Relaxed crystal structures

TiRu2Te (Fm-3m), relaxed in r2SCAN:
{"group": "Fm-3m", "cell": {"a": 6.332}, "sites": [["Te", "4a", 0, 0, 0], ["Ti", "4b", 0.5, 0.5, 0.5], ["Ru", "8c", 0.25, 0.25, 0.25]]}

TiTc2Te (Fm-3m), relaxed in r2SCAN:
{"group": "Fm-3m", "cell": {"a": 6.287}, "sites": [["Te", "4a", 0, 0, 0], ["Ti", "4b", 0.5, 0.5, 0.5], ["Tc", "8c", 0.25, 0.25, 0.25]]}

TiCuSiTe (P4/nmm), relaxed in r2SCAN:
{"group": "P4/nmm", "origin": 2, "cell": {"a": 3.609, "c": 10.578}, "sites": [["Cu", "2a", 0.75, 0.25, 0], ["Ti", "2c", 0.25, 0.25, 0.3172], ["Te", "2c", 0.25, 0.25, 0.8051], ["Si", "2b", 0.75, 0.25, 0.5]]}

ThCuSiTe (P4/nmm), relaxed in r2SCAN:
{"group": "P4/nmm", "origin": 2, "cell": {"a": 4.052, "c": 11.032}, "sites": [["Cu", "2a", 0.75, 0.25, 0], ["Th", "2c", 0.25, 0.25, 0.2982], ["Te", "2c", 0.25, 0.25, 0.841], ["Si", "2b", 0.75, 0.25, 0.5]]}

ThPaSbTe (P4/nmm), relaxed in r2SCAN:
{"group": "P4/nmm", "origin": 2, "cell": {"a": 5.405, "c": 7.66}, "sites": [["Th", "2a", 0.75, 0.25, 0], ["Sb", "2c", 0.25, 0.25, 0.2536], ["Te", "2c", 0.25, 0.25, 0.7452], ["Pa", "2b", 0.75, 0.25, 0.5]]}

LaThBiTe (P4/nmm), relaxed in r2SCAN:
{"group": "P4/nmm", "origin": 2, "cell": {"a": 5.58, "c": 7.928}, "sites": [["Th", "2a", 0.75, 0.25, 0], ["Bi", "2c", 0.25, 0.25, 0.243], ["Te", "2c", 0.25, 0.25, 0.7593], ["La", "2b", 0.75, 0.25, 0.5]]}

TiMoRuTe (P4/nmm), relaxed in r2SCAN:
{"group": "P4/nmm", "origin": 2, "cell": {"a": 4.484, "c": 6.333}, "sites": [["Mo", "2a", 0.75, 0.25, 0], ["Ti", "2c", 0.25, 0.25, 0.254], ["Te", "2c", 0.25, 0.25, 0.7579], ["Ru", "2b", 0.75, 0.25, 0.5]]}

HfZrRuTe (P4/nmm), relaxed in r2SCAN:
{"group": "P4/nmm", "origin": 2, "cell": {"a": 4.961, "c": 6.454}, "sites": [["Te", "2a", 0.75, 0.25, 0], ["Zr", "2c", 0.25, 0.25, 0.2624], ["Hf", "2c", 0.25, 0.25, 0.7255], ["Ru", "2b", 0.75, 0.25, 0.5]]}

HfZrRuTe (P4/nmm), relaxed in r2SCAN:
{"group": "P4/nmm", "origin": 2, "cell": {"a": 4.925, "c": 6.596}, "sites": [["Zr", "2a", 0.75, 0.25, 0], ["Ru", "2c", 0.25, 0.25, 0.3295], ["Te", "2c", 0.25, 0.25, 0.769], ["Hf", "2b", 0.75, 0.25, 0.5]]}

ThPaGeTe (P4/nmm), relaxed in r2SCAN:
{"group": "P4/nmm", "origin": 2, "cell": {"a": 5.266, "c": 7.54}, "sites": [["Th", "2a", 0.75, 0.25, 0], ["Ge", "2c", 0.25, 0.25, 0.2517], ["Te", "2c", 0.25, 0.25, 0.7407], ["Pa", "2b", 0.75, 0.25, 0.5]]}

TiReTcTe (P4/nmm), relaxed in r2SCAN:
{"group": "P4/nmm", "origin": 2, "cell": {"a": 4.459, "c": 6.318}, "sites": [["Re", "2a", 0.75, 0.25, 0], ["Ti", "2c", 0.25, 0.25, 0.2474], ["Te", "2c", 0.25, 0.25, 0.7446], ["Tc", "2b", 0.75, 0.25, 0.5]]}
